Relaxed structures: P63/mmc Dy(10-10) on Ia-3 Gd2O3(110)

4 cells of Dy(10-10) on 1 of Gd2O3(110), with [2-423] along [1-1-1]; the film is strained by +4.7% and −3.7% in the plane and −0.6% along its normal. The learned potential PET-MAD placed the film on the substrate, for up to three pairs of terminations. DFT then relaxed up to 6 Å on each side of the interface, with the rest of the substrate held and the rest of the film rigid, and the same atoms of each slab alone.

The interface (Dy32Gd40O60), relaxed in r2SCAN+rVV10:
132
Lattice="9.281 0 0 -3.0936 8.7502 0 0 0 43.2" pbc="T T F"
O 0.876 4.303 6.705
O 3.855 2.333 6.77
Gd 4.344 0.209 6.904
O 6.716 5.975 6.936
O 2.48 7.079 6.984
Gd 1.564 2.264 7.079
Gd 4.66 6.597 7.094
Gd -1.237 4.229 7.24
O 2.286 0.023 7.305
O -0.645 2.017 7.276
Gd 1.751 5.41 8.398
O 5.312 7.934 8.611
O 5.322 0.85 8.686
O 4.087 5.288 8.675
Gd -1.749 7.345 8.688
Gd 4.469 3.035 8.779
O 6.683 3.417 8.91
O -0.466 5.474 8.923
Gd 7.563 1.28 9.01
O 2.132 3.162 8.979
O -0.739 8.64 10.323
O 2.097 6.539 10.402
Gd 4.433 6.73 10.448
O -0.471 2.337 10.58
Gd 4.632 0 10.673
Gd -1.538 4.38 10.662
O 6.663 6.421 10.722
Gd 1.75 2.035 10.887
O 4.095 2.215 10.896
O 6.93 0.077 10.98
O 6.676 3.268 12.333
O 4.104 5.64 12.346
Gd -1.353 7.519 12.261
O -0.489 5.319 12.427
Gd 7.928 1.368 12.499
Gd 1.741 5.743 12.499
O 2.084 3.5 12.571
O 0.856 0.821 12.665
Gd 4.447 3.418 12.737
O 0.856 7.937 12.652
O 3.95 8.743 14.074
Gd 7.54 4.512 14.156
O -2.355 6.801 14.169
O 3.833 1.873 14.299
Gd 1.547 2.188 14.394
Gd 4.641 6.563 14.394
O -0.739 2.502 14.488
O 2.355 6.324 14.618
Gd 1.741 8.613 14.631
O 5.331 4.383 14.713
Gd 7.928 0.957 16.05
O 2.238 3.554 16.122
O -0.856 5.189 16.135
O 1.01 0.875 16.216
Gd 4.447 3.007 16.288
Gd -1.741 7.382 16.288
O 5.177 7.485 16.441
O 0.489 7.807 16.36
O 5.699 1.107 16.454
Gd 1.353 5.606 16.526
Gd 1.353 2.325 17.945
O 5.448 4.3 17.863
O 8.271 2.14 17.958
O 2.605 6.7 18.088
Gd 4.641 0 18.183
Gd -1.547 4.375 18.183
O 3.582 2.05 18.277
Gd 4.835 6.426 18.42
O -2.083 6.61 18.407
O 0.739 4.45 18.502
Gd 4.835 3.136 19.845
O 1.014 1.27 19.924
O 0.498 7.658 19.933
O 5.694 0.938 20.024
Gd 7.928 1.358 20.063
Gd 1.746 5.753 20.083
O 7.044 3.555 20.213
O 3.947 5.192 20.244
O 5.18 7.87 20.151
Gd -1.739 7.805 20.295
O 0.883 4.382 21.695
Gd 4.463 0.135 21.787
O 3.858 2.414 21.774
O 6.934 6.287 21.887
Gd 1.57 2.192 21.988
Gd 4.622 6.551 21.987
O 2.342 6.866 22.073
O 8.561 1.934 22.176
Gd -1.347 4.248 22.173
O 2.237 0.002 22.282
Gd 1.69 5.338 23.662
O 4.035 5.299 23.805
Gd -1.701 7.43 23.806
O 5.303 7.785 23.816
O 5.28 0.83 23.87
Gd 4.513 3.102 23.862
O 6.764 3.398 23.866
Gd 7.528 1.146 23.965
O 2.103 3.098 24.013
O -0.594 5.453 24.025
Dy 4.588 6.55 25.583
Dy 7.7 4.338 25.687
Dy 4.699 0.185 25.901
Dy 1.639 2.341 25.964
Dy 1.531 5.65 27.335
Dy -1.49 7.838 27.303
Dy 7.816 1.182 27.381
Dy 4.626 3.317 27.434
Dy 6.232 5.6 29.057
Dy 3.131 1.188 29.246
Dy 0.026 3.42 29.164
Dy 3.146 7.75 29.158
Dy 0.041 0.113 30.247
Dy 3.13 4.511 30.249
Dy 0.031 6.688 30.234
Dy 6.235 2.313 30.257
Dy 4.685 0.12 32.373
Dy 1.591 2.307 32.373
Dy -1.502 4.495 32.373
Dy 4.685 6.682 32.373
Dy 7.777 1.214 33.377
Dy 4.684 3.402 33.377
Dy 1.59 5.589 33.377
Dy -1.504 7.777 33.377
Dy 3.136 1.218 35.392
Dy 0.043 3.405 35.392
Dy 6.23 5.593 35.392
Dy 3.136 7.78 35.392
Dy 0.047 0.126 36.446
Dy 6.234 2.313 36.446
Dy 3.141 4.501 36.446
Dy 0.047 6.688 36.446

The strained slab of P63/mmc Dy(10-10) alone (Dy32), relaxed in r2SCAN+rVV10:
32
Lattice="9.281 0 0 -3.0936 8.7502 0 0 0 24" pbc="T T F"
Dy 4.668 0.079 6.903
Dy 1.573 2.265 6.903
Dy -1.521 4.451 6.903
Dy 4.667 6.64 6.903
Dy 7.761 1.171 7.985
Dy 4.666 3.359 7.985
Dy 1.573 5.546 7.984
Dy -1.52 7.733 7.984
Dy 3.119 1.171 9.914
Dy 0.026 3.359 9.914
Dy 6.214 5.546 9.914
Dy 3.119 7.733 9.914
Dy 0.025 0.077 10.903
Dy 6.213 2.264 10.903
Dy 3.12 4.452 10.903
Dy 0.026 6.64 10.903
Dy 4.665 0.077 13.107
Dy 1.571 2.265 13.107
Dy -1.522 4.452 13.107
Dy 4.665 6.64 13.107
Dy 7.758 1.171 14.111
Dy 4.664 3.359 14.111
Dy 1.57 5.546 14.111
Dy -1.523 7.734 14.111
Dy 3.116 1.175 16.126
Dy 0.023 3.363 16.126
Dy 6.21 5.55 16.126
Dy 3.116 7.738 16.126
Dy 0.027 0.083 17.18
Dy 6.215 2.271 17.18
Dy 3.121 4.458 17.18
Dy 0.027 6.646 17.18

The interface (Dy32Gd40O60), relaxed in r2SCAN+rVV10:
132
Lattice="9.281 0 0 -3.0936 8.7502 0 0 0 43.2" pbc="T T F"
O 5.227 0.868 6.759
Gd 1.771 5.185 6.831
O 5.501 8.121 6.799
O 3.972 5.198 6.877
Gd 4.447 2.975 7.026
O -0.416 5.6 6.989
Gd -1.784 7.336 7.03
O 2.098 3.131 7.103
Gd 7.387 1.198 7.181
O 6.569 3.303 7.165
Gd 4.451 6.703 8.378
O -0.764 8.646 8.358
O 2.084 6.516 8.5
Gd -1.507 4.33 8.615
O -0.491 2.303 8.651
Gd 1.518 8.736 8.679
O 6.686 6.398 8.786
O 6.862 0.111 9.024
Gd 1.705 2.024 8.959
O 4.056 2.179 9.026
O 6.68 3.291 10.422
O 4.108 5.671 10.4
Gd -1.333 7.495 10.381
O -0.475 5.331 10.511
Gd 7.919 1.392 10.588
Gd 1.743 5.739 10.597
O 2.074 3.516 10.659
O 0.834 7.917 10.744
O 0.865 0.794 10.76
Gd 4.456 3.443 10.818
O 3.95 8.743 12.108
Gd 7.54 4.512 12.19
O -2.355 6.801 12.203
O 3.833 1.873 12.333
Gd 1.547 2.188 12.427
Gd 4.641 6.563 12.427
O -0.739 2.502 12.522
O 5.331 4.383 12.747
O 2.355 6.324 12.652
Gd 1.741 8.613 12.665
Gd 7.928 0.957 14.084
O 2.238 3.554 14.156
O -0.856 5.189 14.169
O 1.01 0.875 14.25
Gd 4.447 3.007 14.322
Gd -1.741 7.382 14.322
O 0.489 7.807 14.394
O 5.699 1.107 14.488
O 5.177 7.485 14.475
Gd 1.353 5.606 14.559
O 5.448 4.3 15.897
O 8.271 2.14 15.991
Gd 1.353 2.325 15.979
O 2.605 6.7 16.122
Gd 4.641 0 16.216
Gd -1.547 4.375 16.216
O 3.582 2.05 16.311
O -2.083 6.61 16.441
O 0.739 4.45 16.536
Gd 4.835 6.426 16.454
Gd 4.835 3.144 17.873
O 0.489 7.643 17.945
O 5.699 0.943 18.039
O 1.01 1.265 17.958
Gd 7.928 1.368 18.111
Gd 1.741 5.743 18.111
O 5.177 7.875 18.183
O 7.043 3.562 18.264
O 3.95 5.196 18.277
Gd -1.741 7.794 18.348
O 0.866 4.384 19.703
Gd 4.435 0.141 19.772
O 3.83 2.429 19.775
O 6.931 6.253 19.923
Gd 1.548 2.196 19.99
Gd 4.638 6.557 20.01
O 2.352 6.886 20.117
O 8.547 1.947 20.223
Gd -1.341 4.237 20.226
O 2.234 0.017 20.345
Gd 1.742 5.351 21.712
O 5.268 0.807 21.777
O 4.084 5.27 21.831
O 5.333 7.883 21.761
Gd 4.445 3.036 21.9
Gd -1.737 7.379 21.927
O 2.062 3.122 22.035
O 6.697 3.417 21.955
Gd 7.498 1.181 22.107
O -0.502 5.456 22.069
Gd 4.489 6.669 23.596
O -0.817 8.626 23.648
Gd 7.736 4.347 23.728
O 2.085 6.444 23.736
Gd 4.613 0.002 23.833
O -0.636 2.166 23.771
Gd 1.647 2.035 23.915
O 4.039 2.261 23.948
O 6.744 6.411 23.869
O 6.891 0.026 24.011
Dy -1.564 7.582 25.524
Dy 7.755 1.121 25.657
Dy 1.636 5.549 25.703
Dy 4.497 3.081 25.881
Dy 1.57 2.265 27.327
Dy -1.525 4.371 27.258
Dy 4.609 6.369 27.264
Dy 1.488 8.67 27.382
Dy 6.193 8.666 28.964
Dy 6.193 2.148 29.07
Dy -0.016 6.492 29.121
Dy 3.068 4.358 29.199
Dy 3.078 1.04 30.197
Dy -0.028 3.206 30.177
Dy 6.18 5.419 30.169
Dy 3.106 7.619 30.183
Dy 7.724 1.039 32.307
Dy 4.63 3.227 32.307
Dy 1.536 5.414 32.307
Dy -1.557 7.602 32.307
Dy 1.535 2.133 33.312
Dy 7.723 4.321 33.312
Dy 4.629 6.508 33.312
Dy 1.535 8.696 33.312
Dy 6.175 2.137 35.326
Dy 3.081 4.325 35.326
Dy -0.012 6.512 35.326
Dy 6.175 8.7 35.326
Dy 3.086 1.045 36.38
Dy -0.008 3.233 36.38
Dy 6.179 5.42 36.38
Dy 3.086 7.608 36.38
